Relaxed surfaces of Ba3Bi2O6 (I4/mmm)

Miller indices refer to the conventional cell with roughly a = 4.6 Å, c = 20.6 Å. A slab's termination, or an adsorbate's site, needn't be the most stable one. Unless it was free, the lattice is the bulk crystal's, which may come from another functional.

A (001) slab with BaO2 beyond the crystal's formula (Ba4Bi2O8), relaxed in r2SCAN:
14
Lattice="4.5686 0 0 0 4.5686 0 0 0 29.7659" pbc="T T F"
O 2.337 2.288 9.456
Ba 3.834 0.006 9.701
Bi 1.903 2.28 11.598
O 4.273 2.265 11.641
O 1.925 4.568 11.572
Ba 4.163 4.534 13.49
O 2.077 2.334 13.801
O 4.123 0.049 15.965
Ba 2.037 2.249 16.276
O 1.927 4.55 18.125
O 4.275 2.283 18.194
Bi 4.297 4.564 18.168
Ba 2.366 2.29 20.065
O 3.864 0.004 20.31

A (101) slab with N added as an adsorbate (Ba12Bi8NO24, net moment 1 μB), relaxed in RPBE with the first 26 atoms held:
45
Lattice="9.3501 0 0 -2.3375 10.6575 0 0 0 24.084" pbc="T T F"
Bi 2.338 2.571 6.86
Bi 7.013 2.571 6.86
O 0 2.141 7.111
O 4.675 2.141 7.111
O 2.338 4.508 7.641
O 7.013 4.508 7.641
Ba 2.338 6.946 8
Ba 7.013 6.946 8
O 0 8.676 8.129
O 4.675 8.676 8.129
Ba 0 0.014 8.581
Ba 4.675 0.014 8.581
O 2.338 1.865 8.931
O 7.013 1.865 8.931
Ba 0 3.666 9.336
Ba 4.675 3.666 9.336
O 0 6.125 9.888
O 4.675 6.125 9.888
Bi 0 8.2 10.355
Bi 4.675 8.2 10.355
O 2.338 8.28 10.373
O 7.013 8.28 10.373
O 0 1.352 11.211
Bi 2.338 1.432 11.229
O 4.675 1.352 11.211
Bi 7.013 1.432 11.229
O 2.482 3.512 11.477
O 6.851 3.508 11.452
Ba 2.347 5.913 12.244
Ba 6.881 5.882 12.216
O 4.803 8.207 13.033
O 0.155 8.191 13.063
Ba 7.091 9.53 13.057
Ba 2.437 9.619 13.143
O -0.076 5.003 13.179
O 2.308 1.224 13.499
O 6.977 1.231 13.503
Ba 4.64 2.731 13.531
O 4.644 5.265 13.701
Ba -0.019 2.493 13.768
N 0.117 5.141 14.512
O 7.187 7.387 14.533
O 2.502 7.428 14.571
Bi 4.622 7.054 14.843
Bi -0.041 7.376 15.031

A (101) slab with N added as an adsorbate (Ba12Bi8NO24, net moment 1 μB), relaxed in RPBE with the first 26 atoms held:
45
Lattice="9.3501 0 0 -2.3375 10.6575 0 0 0 24.084" pbc="T T F"
Bi 2.338 2.571 6.86
Bi 7.013 2.571 6.86
O 0 2.141 7.111
O 4.675 2.141 7.111
O 2.338 4.508 7.641
O 7.013 4.508 7.641
Ba 2.338 6.946 8
Ba 7.013 6.946 8
O 0 8.676 8.129
O 4.675 8.676 8.129
Ba 0 0.014 8.581
Ba 4.675 0.014 8.581
O 2.338 1.865 8.931
O 7.013 1.865 8.931
Ba 0 3.666 9.336
Ba 4.675 3.666 9.336
O 0 6.125 9.888
O 4.675 6.125 9.888
Bi 0 8.2 10.355
Bi 4.675 8.2 10.355
O 2.338 8.28 10.373
O 7.013 8.28 10.373
O 0 1.352 11.211
Bi 2.338 1.432 11.229
O 4.675 1.352 11.211
Bi 7.013 1.432 11.229
O 7.05 3.517 11.409
O 2.382 3.461 11.601
Ba 6.963 5.891 12.207
Ba 2.286 5.887 12.281
O 4.76 8.277 13.069
O 0.096 8.362 13.081
Ba 2.465 9.592 13.198
Ba 7.018 9.614 13.198
O 6.958 1.275 13.498
O -0.055 5.324 13.607
O 4.705 5.268 13.626
Ba 4.606 2.744 13.683
Ba -0.137 2.777 13.741
O 2.124 1.096 13.759
O 2.472 7.324 14.502
O 7.115 7.365 14.514
N 2.248 1.998 14.806
Bi 4.622 7.018 14.814
Bi -0.089 7.082 14.796

A (101) slab with N added as an adsorbate (Ba12Bi8NO24, net moment 1 μB), relaxed in RPBE with the first 26 atoms held:
45
Lattice="9.3501 0 0 -2.3375 10.6575 0 0 0 24.084" pbc="T T F"
Bi 2.338 2.571 6.86
Bi 7.013 2.571 6.86
O 0 2.141 7.111
O 4.675 2.141 7.111
O 2.338 4.508 7.641
O 7.013 4.508 7.641
Ba 2.338 6.946 8
Ba 7.013 6.946 8
O 0 8.676 8.129
O 4.675 8.676 8.129
Ba 0 0.014 8.581
Ba 4.675 0.014 8.581
O 2.338 1.865 8.931
O 7.013 1.865 8.931
Ba 0 3.666 9.336
Ba 4.675 3.666 9.336
O 0 6.125 9.888
O 4.675 6.125 9.888
Bi 0 8.2 10.355
Bi 4.675 8.2 10.355
O 2.338 8.28 10.373
O 7.013 8.28 10.373
O 0 1.352 11.211
Bi 2.338 1.432 11.229
O 4.675 1.352 11.211
Bi 7.013 1.432 11.229
O 6.997 3.515 11.401
O 2.381 3.504 11.622
Ba 7.038 5.876 12.15
Ba 2.328 5.94 12.3
O 0.164 8.09 13.058
O 4.353 8.074 13.05
Ba -2.106 9.688 13.057
Ba 2.291 9.71 13.34
O 2.23 1.028 13.466
O 6.991 1.366 13.499
Ba -0.039 2.732 13.6
Ba 4.704 2.774 13.553
O -0.119 5.22 13.626
O 4.879 5.228 13.702
O 6.992 7.512 14.422
Bi 4.837 7.047 14.841
Bi -0.167 6.991 14.885
O 2.331 6.638 15.109
N 2.192 7.982 15.368

A (101) slab with C added as an adsorbate (Ba12Bi8CO24), relaxed in RPBE with the first 26 atoms held:
45
Lattice="9.3501 0 0 -2.3375 10.6575 0 0 0 24.084" pbc="T T F"
Bi 2.338 2.571 6.86
Bi 7.013 2.571 6.86
O 0 2.141 7.111
O 4.675 2.141 7.111
O 2.338 4.508 7.641
O 7.013 4.508 7.641
Ba 2.338 6.946 8
Ba 7.013 6.946 8
O 0 8.676 8.129
O 4.675 8.676 8.129
Ba 0 0.014 8.581
Ba 4.675 0.014 8.581
O 2.338 1.865 8.931
O 7.013 1.865 8.931
Ba 0 3.666 9.336
Ba 4.675 3.666 9.336
O 0 6.125 9.888
O 4.675 6.125 9.888
Bi 0 8.2 10.355
Bi 4.675 8.2 10.355
O 2.338 8.28 10.373
O 7.013 8.28 10.373
O 0 1.352 11.211
Bi 2.338 1.432 11.229
O 4.675 1.352 11.211
Bi 7.013 1.432 11.229
O 6.921 3.524 11.491
O 2.247 3.477 11.639
Ba 7.081 6.015 12.191
Ba 2.495 5.958 12.297
O 0.118 7.452 12.959
Ba 6.75 10.042 13.285
O 2.101 0.885 13.495
O 7.17 1.281 13.497
Ba 4.967 2.758 13.571
O 4.936 5.259 13.62
Ba 0.349 2.92 13.694
O 3.604 7.996 13.726
Ba 1.591 9.477 13.681
O 6.568 7.767 14.246
O 1.412 5.011 14.446
Bi -0.084 6.474 14.948
Bi 4.834 6.884 14.987
C 1.464 9.177 16.707
O 1.441 8.987 17.847

A (101) slab with C added as an adsorbate (Ba12Bi8CO24), relaxed in RPBE with the first 26 atoms held:
45
Lattice="9.3501 0 0 -2.3375 10.6575 0 0 0 24.084" pbc="T T F"
Bi 2.338 2.571 6.86
Bi 7.013 2.571 6.86
O 0 2.141 7.111
O 4.675 2.141 7.111
O 2.338 4.508 7.641
O 7.013 4.508 7.641
Ba 2.338 6.946 8
Ba 7.013 6.946 8
O 0 8.676 8.129
O 4.675 8.676 8.129
Ba 0 0.014 8.581
Ba 4.675 0.014 8.581
O 2.338 1.865 8.931
O 7.013 1.865 8.931
Ba 0 3.666 9.336
Ba 4.675 3.666 9.336
O 0 6.125 9.888
O 4.675 6.125 9.888
Bi 0 8.2 10.355
Bi 4.675 8.2 10.355
O 2.338 8.28 10.373
O 7.013 8.28 10.373
O 0 1.352 11.211
Bi 2.338 1.432 11.229
O 4.675 1.352 11.211
Bi 7.013 1.432 11.229
O 2.466 3.514 11.493
O 6.882 3.509 11.49
Ba 2.382 5.934 12.194
Ba 6.883 5.887 12.212
O 0.105 8.088 12.96
O 4.749 8.163 12.988
Ba 7.054 9.474 13.031
Ba 2.353 9.601 13.15
O 0 4.932 13.44
O 2.343 1.177 13.494
O 6.998 1.181 13.502
Ba 4.649 2.715 13.544
O 4.644 5.245 13.676
Ba -0.013 2.325 13.836
O 2.461 7.374 14.526
O 7.122 7.357 14.497
C -0.004 5.087 14.685
Bi 4.594 7.033 14.821
Bi -0.08 7.515 15.051

A (101) slab with C added as an adsorbate (Ba12Bi8CO24), relaxed in RPBE with the first 26 atoms held:
45
Lattice="9.3501 0 0 -2.3375 10.6575 0 0 0 24.084" pbc="T T F"
Bi 2.338 2.571 6.86
Bi 7.013 2.571 6.86
O 0 2.141 7.111
O 4.675 2.141 7.111
O 2.338 4.508 7.641
O 7.013 4.508 7.641
Ba 2.338 6.946 8
Ba 7.013 6.946 8
O 0 8.676 8.129
O 4.675 8.676 8.129
Ba 0 0.014 8.581
Ba 4.675 0.014 8.581
O 2.338 1.865 8.931
O 7.013 1.865 8.931
Ba 0 3.666 9.336
Ba 4.675 3.666 9.336
O 0 6.125 9.888
O 4.675 6.125 9.888
Bi 0 8.2 10.355
Bi 4.675 8.2 10.355
O 2.338 8.28 10.373
O 7.013 8.28 10.373
O 0 1.352 11.211
Bi 2.338 1.432 11.229
O 4.675 1.352 11.211
Bi 7.013 1.432 11.229
O 6.982 3.504 11.346
O 2.354 3.527 11.5
Ba 7.024 5.839 12.074
Ba 2.308 5.912 12.336
Ba 7.051 9.577 13.098
O 0.223 8.217 13.164
O 4.513 8.366 13.199
Ba 2.313 9.789 13.183
O 2.358 1.24 13.48
O 6.991 1.404 13.49
Ba 0.001 2.671 13.614
Ba 4.674 2.776 13.565
O -0.051 5.169 13.621
O 4.705 5.268 13.585
O 7.025 7.331 14.169
Bi 4.826 6.994 14.845
Bi -0.151 6.904 14.866
C 2.331 7.326 15.143
O 2.3 8.4 15.782

A (101) slab with C added as an adsorbate (Ba12Bi8CO24), relaxed in RPBE with the first 26 atoms held:
45
Lattice="9.3501 0 0 -2.3375 10.6575 0 0 0 24.084" pbc="T T F"
Bi 2.338 2.571 6.86
Bi 7.013 2.571 6.86
O 0 2.141 7.111
O 4.675 2.141 7.111
O 2.338 4.508 7.641
O 7.013 4.508 7.641
Ba 2.338 6.946 8
Ba 7.013 6.946 8
O 0 8.676 8.129
O 4.675 8.676 8.129
Ba 0 0.014 8.581
Ba 4.675 0.014 8.581
O 2.338 1.865 8.931
O 7.013 1.865 8.931
Ba 0 3.666 9.336
Ba 4.675 3.666 9.336
O 0 6.125 9.888
O 4.675 6.125 9.888
Bi 0 8.2 10.355
Bi 4.675 8.2 10.355
O 2.338 8.28 10.373
O 7.013 8.28 10.373
O 0 1.352 11.211
Bi 2.338 1.432 11.229
O 4.675 1.352 11.211
Bi 7.013 1.432 11.229
O 2.291 3.53 11.438
O 7.044 3.515 11.535
Ba 2.308 5.901 12.208
Ba 6.957 5.958 12.196
O 4.729 8.291 13.115
O 0.039 8.479 13.203
Ba 2.399 9.6 13.262
Ba 6.945 9.631 13.271
O 7.042 1.308 13.506
Ba -0.135 2.84 13.492
Ba 4.821 2.755 13.57
O 4.677 5.261 13.615
O -0.054 5.359 13.568
C 2.561 1.137 14.502
O 2.431 7.293 14.502
O 7.08 7.329 14.514
Bi 4.584 6.998 14.825
Bi -0.108 7.085 14.816
O 1.518 0.973 15.115

A (101) slab with H added as an adsorbate (Ba12Bi8HO24, net moment 1 μB), relaxed in r2SCAN with the first 14 atoms held:
45
Lattice="9.1372 0 0 -2.2843 10.4415 0 0 0 23.8895" pbc="T T F"
Bi 2.291 2.497 6.828
Bi 6.86 2.495 6.829
O -0.006 2.116 7.089
O 4.562 2.114 7.089
O 2.293 4.395 7.616
O 6.858 4.394 7.616
Ba 2.293 6.813 7.95
Ba 6.857 6.811 7.95
O 0.006 8.54 8.075
O 4.575 8.533 8.074
Ba 2.278 10.425 8.526
Ba 6.851 10.425 8.523
O 2.284 1.843 8.879
O 6.853 1.843 8.879
Ba 4.623 3.646 9.315
Ba -0.029 3.661 9.315
O -0.102 6.144 9.538
O 4.598 6.17 9.884
Bi 4.571 8.235 10.204
Bi -0.008 8.201 10.252
O 2.295 8.153 10.284
O 6.832 8.229 10.311
O 0.006 1.328 11.087
Bi 2.269 1.376 11.085
O 4.563 1.479 11.103
Bi 6.864 1.344 11.2
O 2.122 3.446 11.502
O 6.942 3.414 11.474
Ba 2.377 5.91 12.002
Ba 6.831 5.929 11.956
O 4.53 8.06 12.858
Ba 2.369 9.473 12.992
Ba 6.72 9.537 13.021
Ba -0.022 2.986 13.292
O -0.012 5.527 13.282
O 6.87 1.209 13.407
Ba 4.647 2.747 13.46
O 4.615 5.182 13.474
O 2.255 1.393 13.742
O -0.035 8.916 13.676
H 2.251 0.461 14.028
O 2.216 7.23 14.265
O 6.796 7.22 14.269
Bi 4.663 6.916 14.617
Bi 0.065 7.092 14.712

A (101) slab with H added as an adsorbate (Ba12Bi8HO24, net moment 1 μB), relaxed in r2SCAN with the first 14 atoms held:
45
Lattice="9.1372 0 0 -2.2843 10.4415 0 0 0 23.8895" pbc="T T F"
Bi 2.291 2.497 6.828
Bi 6.86 2.495 6.829
O -0.006 2.116 7.089
O 4.562 2.114 7.089
O 2.293 4.395 7.616
O 6.858 4.394 7.616
Ba 2.293 6.813 7.95
Ba 6.857 6.811 7.95
O 0.006 8.54 8.075
O 4.575 8.533 8.074
Ba 2.278 10.425 8.526
Ba 6.851 10.425 8.523
O 2.284 1.843 8.879
O 6.853 1.843 8.879
Ba 4.552 3.619 9.308
Ba 0.016 3.599 9.377
O 0.343 6.17 9.855
O 4.297 6.168 9.87
Bi -0.014 8.177 10.231
O 6.894 7.759 10.267
Bi 4.605 8.195 10.276
O 2.313 8.436 10.434
O -0.006 0.901 11.188
Bi 2.289 1.304 11.301
Bi 6.836 1.363 11.272
O 4.559 1.75 11.303
O 1.847 3.325 11.457
O 7.258 3.39 11.516
Ba 2.33 5.786 11.862
Ba 6.818 5.835 12.187
O 4.679 7.913 12.79
Ba 2.347 9.484 12.949
O -0.154 8.185 13.065
Ba 6.7 9.506 13.245
O 6.827 1.101 13.444
Ba 0.032 2.778 13.427
O 4.534 5.134 13.376
O 2.317 1.246 13.47
O 0.02 5.255 13.529
Ba 4.547 2.676 13.741
O 2.264 7.197 14.126
Bi 4.308 6.789 14.7
Bi 0.195 6.935 14.683
O 6.855 7.093 14.763
H 6.812 6.788 15.675

A (101) slab with H added as an adsorbate (Ba12Bi8HO24, net moment 1 μB), relaxed in r2SCAN with the first 14 atoms held:
45
Lattice="9.1372 0 0 -2.2843 10.4415 0 0 0 23.8895" pbc="T T F"
Bi 2.291 2.497 6.828
Bi 6.86 2.495 6.829
O -0.006 2.116 7.089
O 4.562 2.114 7.089
O 2.293 4.395 7.616
O 6.858 4.394 7.616
Ba 2.293 6.813 7.95
Ba 6.857 6.811 7.95
O 0.006 8.54 8.075
O 4.575 8.533 8.074
Ba 2.278 10.425 8.526
Ba 6.851 10.425 8.523
O 2.284 1.843 8.879
O 6.853 1.843 8.879
Ba 4.52 3.612 9.315
Ba 0.05 3.578 9.392
O 4.354 6.149 9.868
O 0.229 6.163 9.894
Bi 0.008 8.197 10.238
O 6.864 7.898 10.279
Bi 4.567 8.19 10.265
O 2.286 8.362 10.389
O 0.029 0.961 11.123
Bi 6.845 1.297 11.235
Bi 2.328 1.335 11.31
O 4.598 1.708 11.286
O 7.271 3.306 11.506
O 1.935 3.377 11.456
Ba 6.824 5.739 11.909
Ba 2.315 5.848 12.039
O 4.465 7.876 12.795
Ba 6.747 9.44 13.004
O 0.096 8.149 13.053
Ba 2.408 9.433 13.112
O 4.581 5.103 13.3
O 6.852 1.024 13.411
Ba 0.01 2.731 13.424
O 2.324 1.273 13.474
O 0.027 5.223 13.495
Ba 4.609 2.666 13.715
O 6.866 7.081 14.151
Bi 4.798 6.714 14.681
Bi -0.182 6.88 14.671
O 2.267 7.227 14.755
H 2.324 7.208 15.716

A (101) slab with H added as an adsorbate (Ba12Bi8HO24, net moment 1 μB), relaxed in r2SCAN with the first 14 atoms held:
45
Lattice="9.1372 0 0 -2.2843 10.4415 0 0 0 23.8895" pbc="T T F"
Bi 2.291 2.497 6.828
Bi 6.86 2.495 6.829
O -0.006 2.116 7.089
O 4.562 2.114 7.089
O 2.293 4.395 7.616
O 6.858 4.394 7.616
Ba 2.293 6.813 7.95
Ba 6.857 6.811 7.95
O 0.006 8.54 8.075
O 4.575 8.533 8.074
Ba 2.278 10.425 8.526
Ba 6.851 10.425 8.523
O 2.284 1.843 8.879
O 6.853 1.843 8.879
Ba 4.527 3.673 9.28
Ba 0.056 3.633 9.352
O 4.359 6.143 9.565
O 0.141 6.175 9.856
Bi 0.004 8.23 10.201
O 6.868 8.051 10.257
Bi 4.567 8.205 10.258
O 2.267 8.333 10.358
O 0.019 1.254 11.07
Bi 6.858 1.367 11.083
O 4.595 1.552 11.122
Bi 2.318 1.336 11.203
O 2.189 3.402 11.479
O 7.04 3.424 11.524
Ba 2.273 5.925 11.938
Ba 6.978 5.899 12.036
O -0.018 8.068 12.863
Ba 2.187 9.526 13.006
Ba 6.969 9.472 13.005
O 4.582 5.495 13.268
O 2.358 1.216 13.403
Ba 0.046 2.776 13.373
Ba 4.519 2.946 13.36
O 0.078 5.202 13.505
O 6.776 1.354 13.711
O 4.573 8.889 13.666
H 6.814 0.417 13.986
O 2.26 7.227 14.252
O 6.817 7.202 14.283
Bi 0.127 6.936 14.629
Bi 4.659 7.068 14.707

A (101) slab with H added as an adsorbate (Ba12Bi8HO24, net moment 1 μB), relaxed in r2SCAN with the first 14 atoms held:
45
Lattice="9.1372 0 0 -2.2843 10.4415 0 0 0 23.8895" pbc="T T F"
Bi 2.291 2.497 6.828
Bi 6.86 2.495 6.829
O -0.006 2.116 7.089
O 4.562 2.114 7.089
O 2.293 4.395 7.616
O 6.858 4.394 7.616
Ba 2.293 6.813 7.95
Ba 6.857 6.811 7.95
O 0.006 8.54 8.075
O 4.575 8.533 8.074
Ba 2.278 10.425 8.526
Ba 6.851 10.425 8.523
O 2.284 1.843 8.879
O 6.853 1.843 8.879
Ba -0.018 3.663 9.323
Ba 4.61 3.655 9.297
O 0.087 6.149 9.539
O 4.513 6.173 9.887
Bi 4.583 8.237 10.206
O 6.853 8.097 10.266
Bi -0.002 8.203 10.253
O 2.318 8.267 10.319
O -0.004 1.192 11.082
Bi 2.256 1.381 11.092
Bi 6.85 1.359 11.205
O 4.553 1.611 11.157
O 1.967 3.437 11.487
O 7.049 3.417 11.476
Ba 2.337 5.903 11.96
Ba 6.809 5.92 11.988
O 4.512 8.049 12.851
Ba 2.343 9.466 12.964
Ba 6.685 9.543 13.062
Ba -0.027 2.994 13.295
O -0.037 5.535 13.296
O 6.864 1.208 13.415
Ba 4.651 2.723 13.528
O 4.58 5.163 13.453
O 2.262 1.383 13.738
O -0.062 8.92 13.683
H 2.247 0.444 14.005
O 2.196 7.228 14.242
O 6.761 7.205 14.288
Bi 4.617 6.897 14.605
Bi 0.053 7.097 14.719
